Relaxed point defects in ZnAl4As4Se (R3m)

Each is one defect in a periodic cell, named by the atoms that it adds and removes. Nearby atoms may have rearranged, and its site needn't be the most stable one. Unless it was free, the lattice is the bulk crystal's, which may come from another functional.

Si in place of one Al atom (Al27As28Se7SiZn7, charge -1), loosely relaxed in r2SCAN:
70
Lattice="-8.0289 -6.9532 0 2.0072 -10.4298 0 0 -2.3177 16.3809" pbc="T T T"
Zn -4.156 -13.827 0.01
Zn -6.023 -10.587 0.007
Zn -4.011 -6.953 0.004
Zn 0.15 -6.88 0.01
As -6.024 -17.376 2.407
As -4.02 -13.901 2.412
As -6.027 -10.431 2.409
As -2.014 -10.431 2.397
As -0.003 -6.954 2.411
As -4.02 -6.949 2.405
As -2.006 -3.478 2.399
Al -6.019 -15.06 3.213
Al -4.016 -11.59 3.207
Al 0.003 -11.591 3.19
Al -6.02 -8.117 3.193
Al -2.006 -8.113 3.191
Al -4.013 -4.632 3.191
Al 0.006 -4.643 3.204
As -6.026 -15.064 5.687
As -4.01 -11.587 5.678
As -0.002 -11.589 5.662
As -6.027 -8.117 5.667
As -2.013 -8.107 5.666
As -4.018 -4.63 5.664
As -0.008 -4.634 5.672
Al -4.003 -16.231 6.476
Al -6.02 -12.739 6.481
Al -1.996 -12.749 6.485
Al -4.011 -9.272 6.481
Al -0.008 -9.276 6.477
Al -2.01 -5.792 6.486
Al 0 -2.322 6.484
As -3.986 -16.237 8.939
As -2.012 -12.767 8.948
As -6.02 -12.712 8.942
As -0.04 -9.281 8.939
As -1.988 -5.796 8.95
As -0.014 -2.291 8.945
As -4.019 -9.27 8.953
Al -6.024 -17.342 9.768
Al -4.036 -13.922 9.768
Al -2.02 -10.457 9.754
Al -6.035 -10.408 9.754
Al -3.987 -6.951 9.752
Al 0.04 -6.972 9.775
Al -1.998 -3.477 9.757
Si -6.021 -15.068 11.643
As -6.029 -17.406 12.241
As -3.997 -13.903 12.243
As -2.026 -10.452 12.237
As -6.034 -10.41 12.237
As -3.998 -6.96 12.235
As -2.001 -3.469 12.244
As -0.029 -6.945 12.252
Al -1.996 -15.084 13.061
Al -4.042 -11.588 13.057
Al -0.007 -11.583 13.062
Al -6.009 -8.09 13.059
Al -2.002 -8.147 13.063
Al 0.011 -4.631 13.061
Se -6.019 -15.062 15.328
Se -2.023 -15.076 15.467
Se -4.038 -11.592 15.465
Se 0.002 -11.576 15.467
Se -6.018 -8.096 15.464
Se -1.99 -8.134 15.472
Se 0.004 -4.64 15.467
Zn -2.005 -12.748 16.368
Zn -8.018 -9.279 16.378
Zn -2.013 -5.802 16.373

Si in place of one Al atom (Al27As28Se7SiZn7, atomic moments summing to 0.4 μB), relaxed in r2SCAN:
70
Lattice="-8.0289 -6.9532 0 2.0072 -10.4298 0 0 -2.3177 16.3809" pbc="T T T"
As -6.028 -17.385 2.392
As -4.02 -13.902 2.383
As -6.026 -10.438 2.37
As -2.013 -10.429 2.397
As -4.021 -6.954 2.391
As -0.003 -6.946 2.383
As -2.01 -3.479 2.392
Al -6.02 -15.065 3.182
Al -4.015 -11.591 3.19
Al 0.001 -11.593 3.191
Al -6.022 -8.121 3.181
Al -2.005 -8.11 3.186
Al -4.015 -4.637 3.185
Al 0.004 -4.635 3.191
As -6.03 -15.061 5.658
As -4.023 -11.585 5.664
As -0.006 -11.586 5.663
As -6.027 -8.112 5.656
As -2.012 -8.104 5.659
As -4.023 -4.629 5.656
As -0.003 -4.629 5.668
Al -4.015 -16.225 6.46
Al -6.022 -12.748 6.478
Al -2.01 -12.746 6.468
Al -4.013 -9.268 6.468
Al -0.002 -9.27 6.464
Al -2.01 -5.788 6.468
Al 0.001 -2.311 6.478
As -4.017 -16.222 8.933
As -2.016 -12.745 8.941
As -4.021 -9.264 8.94
As -0.013 -9.267 8.937
As -2.018 -5.781 8.941
As -6.031 -12.748 8.956
As -0.003 -2.3 8.958
Al -6.023 -17.356 9.746
Al -4.007 -13.915 9.743
Al -2.014 -10.431 9.744
Al -0.018 -6.957 9.743
Al -6.018 -10.426 9.757
Al -4.012 -6.951 9.754
Al -2.006 -3.468 9.755
As -6.042 -17.308 12.247
As -3.954 -13.942 12.224
As -6.018 -10.417 12.229
As -2.026 -10.441 12.212
As -0.071 -6.981 12.215
As -4.047 -6.948 12.224
As -1.961 -3.449 12.224
Al -1.944 -15.068 13.01
Si -6.012 -14.998 12.995
Al -4.013 -11.601 13.013
Al -0.006 -11.56 13.029
Al -6.04 -8.082 13.032
Al -2.06 -8.132 13.001
Al 0.019 -4.642 13.009
Se -6.006 -15.106 15.387
Se -1.994 -15.067 15.429
Se -4.016 -11.603 15.428
Se -0.001 -11.599 15.438
Se -6.024 -8.133 15.44
Se -2.013 -8.121 15.423
Se 0 -4.652 15.424
Zn -6.02 -12.763 16.347
Zn -3.983 -16.252 16.364
Zn -2.008 -12.762 16.379
Zn -4.001 -9.288 16.375
Zn -0.012 -9.288 16.361
Zn -1.999 -5.808 16.375
Zn 0 -2.342 16.374

Si in place of one Al atom (Al63As64Se16SiZn16, charge +1), relaxed in r2SCAN:
160
Lattice="-16.0577 0 0 -8.0289 -13.9064 0 -8.0289 4.6355 16.3809" pbc="T T T"
Zn -10.024 -10.435 0.004
Zn -6.033 -10.431 0.01
Zn -8.029 -6.951 0.005
Zn -12.035 -6.949 0.013
Zn -4.03 -6.944 0.017
Zn -14.052 -3.468 0.009
Zn -10.033 -3.479 0.004
Zn -6.021 -3.481 0.004
Zn -2.011 -3.466 0.01
Zn -16.058 0 0.017
Zn -12.05 -0.005 0.009
Zn -8.025 -0.014 0.01
Zn -4.003 -0.008 0.004
As -22.082 -10.428 2.407
As -18.058 -10.425 2.383
As -14.062 -10.424 2.382
As -10.037 -10.428 2.403
As -20.075 -6.954 2.412
As -16.061 -6.965 2.384
As -12.045 -6.953 2.41
As -8.031 -6.954 2.403
As -18.069 -3.478 2.407
As -14.051 -3.478 2.407
As -10.037 -3.477 2.403
As -6.022 -3.478 2.402
As -16.06 -0.001 2.42
As -12.043 -0.002 2.406
As -8.028 -0.001 2.408
As -4.017 -0.003 2.403
Al -24.09 -11.586 3.21
Al -20.073 -11.587 3.191
Al -16.06 -11.59 3.195
Al -12.047 -11.589 3.188
Al -22.086 -8.112 3.204
Al -18.068 -8.112 3.197
Al -14.052 -8.111 3.196
Al -10.036 -8.112 3.202
Al -20.076 -4.633 3.204
Al -16.06 -4.638 3.191
Al -12.043 -4.633 3.202
Al -8.031 -4.635 3.194
Al -18.069 -1.16 3.21
Al -14.05 -1.159 3.21
Al -10.038 -1.161 3.202
Al -6.021 -1.162 3.202
As -24.087 -11.584 5.686
As -20.068 -11.587 5.666
As -16.057 -11.588 5.666
As -12.046 -11.588 5.664
As -22.079 -8.114 5.677
As -18.062 -8.113 5.668
As -14.05 -8.114 5.667
As -10.036 -8.114 5.676
As -20.069 -4.636 5.678
As -16.055 -4.64 5.666
As -12.043 -4.635 5.676
As -8.028 -4.636 5.669
As -18.068 -1.162 5.687
As -14.045 -1.161 5.686
As -10.036 -1.158 5.676
As -6.019 -1.159 5.676
Al -24.087 -9.264 6.489
Al -20.069 -9.27 6.474
Al -16.057 -9.271 6.474
Al -12.045 -9.273 6.474
Al -22.078 -5.795 6.464
Al -18.061 -5.796 6.475
Al -14.05 -5.797 6.474
Al -10.035 -5.795 6.464
Al -20.077 -2.322 6.489
Al -16.056 -2.322 6.48
Al -12.036 -2.321 6.488
Al -8.028 -2.317 6.463
Al -18.068 1.16 6.48
Al -14.047 1.161 6.479
Al -10.035 1.162 6.474
Al -6.023 1.161 6.473
As -20.072 -9.274 8.948
As -16.055 -9.272 8.946
As -12.04 -9.277 8.949
As -22.07 -5.799 8.943
As -18.059 -5.792 8.949
As -14.049 -5.793 8.948
As -10.041 -5.8 8.943
As -8.028 -2.309 8.943
As -10.039 1.159 8.948
As -6.017 1.158 8.948
As -24.085 -9.261 8.974
As -20.08 -2.324 8.974
As -16.056 -2.321 8.955
As -12.033 -2.323 8.974
As -18.066 1.158 8.956
As -14.048 1.16 8.955
Al -20.06 -6.958 9.746
Al -12.05 -6.96 9.747
Al -24.084 -6.93 9.729
Al -22.099 -3.488 9.729
Al -10.015 -3.488 9.729
Al -8.029 0.012 9.747
Al -26.095 -10.43 9.762
Al -22.075 -10.428 9.76
Al -18.061 -10.428 9.752
Al -14.052 -10.43 9.753
Al -16.054 -6.956 9.752
Al -18.063 -3.479 9.761
Al -14.049 -3.48 9.76
Al -20.075 0.001 9.762
Al -16.057 0 9.759
Al -12.041 0.002 9.76
As -26.086 -10.414 12.236
As -22.085 -10.416 12.234
As -18.063 -10.432 12.224
As -14.047 -10.431 12.226
As -20.06 -6.96 12.222
As -16.055 -6.953 12.224
As -12.049 -6.959 12.223
As -24.082 -6.897 12.242
As -26.043 -3.505 12.241
As -22.129 -3.507 12.242
As -18.082 -3.481 12.234
As -14.032 -3.479 12.233
As -20.082 -0.016 12.235
As -16.057 -0.002 12.233
As -12.031 -0.015 12.233
As -8.027 0.01 12.223
Al -26.116 -8.098 13.047
Al -22.051 -8.1 13.045
Al -18.051 -8.119 13.03
Al -14.059 -8.118 13.034
Al -20.071 -4.665 13.046
Al -12.044 -4.663 13.045
Si -24.088 -4.636 13.01
Al -16.056 -4.639 13.03
Al -18.066 -1.161 13.031
Al -14.049 -1.159 13.029
Al -22.103 -1.145 13.047
Al -10.011 -1.143 13.046
Al -20.075 2.318 13.032
Al -16.057 2.318 13.031
Al -12.038 2.32 13.03
Al -8.027 2.33 13.033
Se -24.09 -4.634 15.347
Se -30.108 -8.111 15.445
Se -26.088 -8.116 15.447
Se -22.078 -8.117 15.445
Se -18.062 -8.112 15.441
Se -28.109 -4.625 15.445
Se -20.069 -4.631 15.446
Se -16.057 -4.629 15.44
Se -26.107 -1.156 15.446
Se -22.077 -1.16 15.447
Se -18.065 -1.159 15.441
Se -14.053 -1.159 15.438
Se -24.088 2.319 15.444
Se -20.068 2.315 15.443
Se -16.055 2.315 15.44
Se -12.047 2.315 15.44
Zn -26.133 -5.808 16.367
Zn -22.052 -5.811 16.366
Zn -24.096 -2.282 16.369

Si in place of one Al atom (Al27As28Se7SiZn7, charge +1), relaxed in HSE06:
70
Lattice="-8.0289 -6.9532 0 2.0072 -10.4298 0 0 -2.3177 16.3809" pbc="T T T"
As -6.028 -17.389 2.402
As -4.025 -13.903 2.394
As -6.029 -10.44 2.392
As -2.01 -10.427 2.4
As -4.02 -6.955 2.397
As 0.003 -6.947 2.394
As -2.015 -3.477 2.4
Al -6.02 -15.073 3.192
Al -4.01 -11.589 3.193
Al -0.001 -11.594 3.201
Al -6.019 -8.12 3.19
Al -2.003 -8.111 3.191
Al -4.015 -4.64 3.193
Al -0.003 -4.635 3.198
As -6.024 -15.063 5.663
As -4.015 -11.587 5.663
As -0.009 -11.592 5.674
As -6.026 -8.117 5.662
As -2.005 -8.106 5.663
As -4.016 -4.634 5.667
As -0.002 -4.628 5.67
Al -4.01 -16.23 6.447
Al -2.011 -12.754 6.471
Al -6.018 -12.746 6.451
Al -4.008 -9.271 6.453
Al 0.003 -9.274 6.453
Al -1.999 -5.794 6.465
Al 0.001 -2.312 6.471
As -4.005 -16.228 8.926
As -6.025 -12.734 8.929
As -4.013 -9.267 8.93
As -0.011 -9.274 8.931
As -1.994 -5.792 8.95
As -2.02 -12.758 8.956
As -0.005 -2.302 8.955
Al -6.015 -17.357 9.711
Al -4.036 -13.922 9.711
Al -6.016 -10.418 9.728
Al -2.012 -10.438 9.73
Al -3.997 -6.957 9.728
Al 0.025 -6.966 9.715
Al -2.003 -3.477 9.738
As -6.018 -17.324 12.224
As -4.072 -13.937 12.225
As -2.025 -10.459 12.206
As -6.039 -10.402 12.204
As 0.046 -6.984 12.227
As -3.98 -6.949 12.203
As -2.01 -3.474 12.211
Si -6.017 -15.07 12.982
Al -1.997 -15.083 13.028
Al -4.049 -11.578 13.026
Al -0.01 -11.588 13.028
Al -1.996 -8.155 13.025
Al -5.981 -8.09 13.026
Al 0.013 -4.627 13.026
Se -6.027 -15.066 15.31
Se -2.013 -15.063 15.422
Se -4.021 -11.59 15.421
Se -0.001 -11.586 15.423
Se -6.028 -8.11 15.421
Se -2.011 -8.111 15.42
Se -0.005 -4.638 15.421
Zn -3.995 -16.238 16.37
Zn -6.023 -12.727 16.368
Zn -2.007 -12.749 16.376
Zn -4.016 -9.272 16.374
Zn -0.027 -9.283 16.369
Zn -2.008 -5.795 16.377
Zn -0.002 -2.322 16.378

Si in place of one Al atom (Al27As28Se7SiZn7, atomic moments summing to 0.4 μB), relaxed in HSE06:
70
Lattice="-8.0289 -6.9532 0 2.0072 -10.4298 0 0 -2.3177 16.3809" pbc="T T T"
As -6.028 -17.386 2.401
As -4.024 -13.901 2.387
As -6.025 -10.443 2.385
As -2.012 -10.43 2.403
As -4.021 -6.956 2.397
As 0.002 -6.945 2.388
As -2.009 -3.479 2.402
Al -6.02 -15.067 3.189
Al -4.012 -11.593 3.198
Al 0.001 -11.594 3.2
Al -6.02 -8.123 3.186
Al -2.002 -8.111 3.189
Al -4.016 -4.638 3.188
Al 0.003 -4.637 3.203
As -6.025 -15.062 5.661
As -4.022 -11.588 5.669
As -0.003 -11.588 5.669
As -6.025 -8.113 5.657
As -2.01 -8.107 5.659
As -4.02 -4.63 5.658
As -0.001 -4.631 5.676
Al -4.012 -16.227 6.458
Al -6.02 -12.752 6.481
Al -2.007 -12.748 6.469
Al -4.011 -9.27 6.464
Al 0.002 -9.27 6.463
Al -2.008 -5.792 6.467
Al 0.006 -2.313 6.477
As -4.012 -16.223 8.929
As -2.01 -12.744 8.94
As -4.018 -9.265 8.934
As -0.007 -9.265 8.933
As -2.014 -5.783 8.94
As -6.026 -12.754 8.957
As 0.004 -2.305 8.952
Al -6.019 -17.363 9.736
Al -4.001 -13.916 9.743
Al -6.012 -10.432 9.747
Al -2.009 -10.428 9.735
Al -4.009 -6.953 9.748
Al -0.014 -6.956 9.748
Al -1.999 -3.469 9.748
As -6.038 -17.332 12.232
As -3.946 -13.944 12.225
As -6.012 -10.424 12.216
As -2.026 -10.435 12.202
As -4.056 -6.952 12.216
As -0.072 -6.979 12.225
As -1.954 -3.444 12.215
Si -6.01 -15.02 12.946
Al -1.934 -15.072 12.997
Al -4.004 -11.603 12.999
Al -0.007 -11.557 13.018
Al -6.044 -8.095 13.021
Al -2.066 -8.128 12.994
Al 0.022 -4.638 12.998
Se -6.019 -15.09 15.328
Se -1.994 -15.073 15.413
Se -4.013 -11.601 15.413
Se -0.004 -11.593 15.425
Se -6.033 -8.121 15.427
Se -2.023 -8.119 15.411
Se 0.004 -4.648 15.414
Zn -3.998 -16.236 16.352
Zn -6.015 -12.762 16.35
Zn -2.007 -12.765 16.37
Zn -4.015 -9.283 16.366
Zn -0.015 -9.278 16.353
Zn -1.998 -5.807 16.369
Zn -0.003 -2.334 16.371

Si in place of one Al atom (Al27As28Se7SiZn7, charge -1), loosely relaxed in HSE06:
70
Lattice="-8.0289 -6.9532 0 2.0072 -10.4298 0 0 -2.3177 16.3809" pbc="T T T"
Zn -4.172 -13.811 0.001
Zn -6.016 -10.621 -0.001
Zn 0.161 -6.865 -0.001
As -6.026 -17.368 2.409
As -4.014 -13.911 2.421
As -6.026 -10.421 2.418
As -2.019 -10.432 2.41
As -4.023 -6.953 2.414
As -0.008 -6.959 2.419
As -2.001 -3.479 2.408
Al -6.02 -15.056 3.231
Al -4.021 -11.596 3.213
Al 0.004 -11.59 3.197
Al -6.027 -8.112 3.211
Al -2.007 -8.116 3.208
Al -4.007 -4.634 3.205
Al 0.012 -4.644 3.213
As -6.024 -15.067 5.707
As -4.009 -11.583 5.684
As 0.001 -11.588 5.666
As -6.025 -8.111 5.683
As -2.02 -8.108 5.679
As -4.017 -4.631 5.673
As -0.012 -4.637 5.679
Al -3.999 -16.229 6.491
Al -6.019 -12.737 6.482
Al -1.994 -12.748 6.483
Al -4.014 -9.271 6.495
Al -0.012 -9.276 6.481
Al -2.013 -5.793 6.491
Al 0.002 -2.325 6.482
As -2.009 -12.766 8.942
As -6.02 -12.725 8.942
As -0.031 -9.27 8.942
As -1.991 -5.795 8.949
As -0.013 -2.293 8.939
As -3.997 -16.229 8.952
As -4.016 -9.274 8.965
Al -2.009 -10.458 9.749
Al -6.037 -10.415 9.742
Al -3.991 -6.949 9.742
Al -1.996 -3.477 9.747
Al -6.027 -17.348 9.773
Al -4.03 -13.916 9.772
Al 0.036 -6.966 9.782
Si -6.019 -15.069 11.65
As -6.024 -17.4 12.246
As -3.999 -13.911 12.247
As -6.036 -10.414 12.222
As -2.03 -10.447 12.229
As -4.007 -6.96 12.222
As -1.996 -3.46 12.229
As -0.018 -6.951 12.259
Al -1.986 -15.084 13.053
Al -4.043 -11.589 13.051
Al -0.009 -11.578 13.055
Al -6.009 -8.097 13.057
Al -2.006 -8.142 13.052
Al 0.009 -4.631 13.054
Se -6.025 -15.07 15.248
Se -2.029 -15.084 15.459
Se -4.045 -11.598 15.457
Se -0.006 -11.558 15.46
Se -6.021 -8.08 15.462
Se -1.987 -8.133 15.456
Se 0.026 -4.654 15.461
Zn -2.008 -12.75 16.367
Zn -8.025 -9.278 16.366
Zn -4.012 -9.271 16.376
Zn -2.006 -5.802 16.368
